Relaxed structures: Fm-3m CdO(100) on P42/mnm SnO2(110)

2 cells of CdO(100) on 1 of SnO2(110), with [011] along [001]; the film is strained by +1.0% and −3.7% in the plane and +1.6% along its normal. The learned potential PET-MAD placed the film on the substrate, for up to three pairs of terminations. DFT then relaxed up to 6 Å on each side of the interface, with the rest of the substrate held and the rest of the film rigid, and the same atoms of each slab alone.

The interface (20 Cd, 44 O and 12 Sn atoms), relaxed in r2SCAN+rVV10:
76
Lattice="3.2048 0 0 0 6.7203 0 0 0 56" pbc="T T F"
O 3.204 0 6.631
O 1.602 2.111 7.804
O 1.602 4.6 7.802
Sn 1.602 6.716 7.796
Sn 3.204 3.356 8.067
O 0.001 6.716 9.244
O 3.204 3.359 10.06
O 1.603 1.313 11.337
O 1.602 5.403 11.338
Sn 0 6.718 11.29
Sn 1.602 3.358 11.38
O 0 3.36 12.636
O 0 0 13.384
Sn 1.602 0 14.69
O 1.602 2.054 14.69
Sn 0 3.36 14.69
O 1.602 4.666 14.69
O 0 0 15.996
O 0 3.36 16.744
Sn 0 0 18.051
O 1.602 1.306 18.051
Sn 1.602 3.36 18.051
O 1.602 5.414 18.051
O 0 3.36 19.357
O 0 0 20.105
Sn 1.6 0.001 21.425
O 1.605 2.052 21.396
Sn 0.002 3.361 21.384
O 1.605 4.669 21.398
O 3.2 6.718 22.75
O 0.019 3.364 23.41
Sn 1.637 3.362 24.706
Sn 3.184 0.002 24.83
O 1.587 1.309 24.812
O 1.587 5.415 24.811
O 0.053 3.361 25.995
O 3.022 0.003 26.904
Cd 0.317 1.857 27.755
Cd 0.317 4.868 27.754
O 1.832 3.363 28.269
Cd 1.876 0.004 30.332
O 0.271 1.6 30.296
O 0.271 5.128 30.296
Cd 1.878 3.364 30.404
O 1.877 0.004 32.696
Cd 0.274 1.684 32.696
O 1.877 3.364 32.696
Cd 0.274 5.044 32.696
Cd 1.877 0.004 35.086
O 0.274 1.684 35.086
Cd 1.877 3.364 35.086
O 0.274 5.044 35.086
O 1.877 0.004 37.476
Cd 0.274 1.684 37.476
O 1.877 3.364 37.476
Cd 0.274 5.044 37.476
Cd 1.877 0.004 39.866
O 0.274 1.684 39.866
Cd 1.877 3.364 39.866
O 0.274 5.044 39.866
O 1.877 0.004 42.256
Cd 0.274 1.684 42.256
O 1.877 3.364 42.256
Cd 0.274 5.044 42.256
Cd 1.877 0.004 44.647
O 0.274 1.684 44.647
Cd 1.877 3.364 44.647
O 0.274 5.044 44.647
O 1.877 0.004 47.005
Cd 0.274 1.683 47.012
O 1.877 3.364 47.005
Cd 0.274 5.043 47.012
Cd 1.877 0.003 49.364
O 0.273 1.683 49.366
Cd 1.877 3.363 49.364
O 0.273 5.043 49.366

The strained slab of Fm-3m CdO(100) alone (20 Cd and 20 O atoms), relaxed in r2SCAN+rVV10:
40
Lattice="3.2048 0 0 0 6.7203 0 0 0 34.56" pbc="T T F"
O 1.873 0.006 6.574
Cd 0.269 1.687 6.588
O 1.871 3.366 6.574
Cd 0.269 5.047 6.588
Cd 1.872 0.007 8.94
O 0.269 1.687 8.94
Cd 1.872 3.367 8.94
O 0.269 5.047 8.94
O 1.872 0.007 11.306
Cd 0.27 1.687 11.306
O 1.872 3.367 11.306
Cd 0.27 5.048 11.306
Cd 1.872 0.007 13.696
O 0.27 1.687 13.696
Cd 1.872 3.367 13.696
O 0.27 5.048 13.696
O 1.872 0.007 16.086
Cd 0.27 1.687 16.086
O 1.872 3.367 16.086
Cd 0.27 5.048 16.086
Cd 1.872 0.007 18.476
O 0.27 1.687 18.476
Cd 1.872 3.367 18.476
O 0.27 5.048 18.476
O 1.872 0.007 20.866
Cd 0.27 1.687 20.866
O 1.872 3.367 20.866
Cd 0.27 5.048 20.866
Cd 1.872 0.007 23.256
O 0.27 1.687 23.256
Cd 1.872 3.367 23.256
O 0.27 5.048 23.256
O 1.872 0.007 25.614
Cd 0.269 1.686 25.622
O 1.872 3.367 25.614
Cd 0.269 5.046 25.622
Cd 1.872 0.006 27.974
O 0.268 1.686 27.976
Cd 1.872 3.366 27.974
O 0.268 5.046 27.976
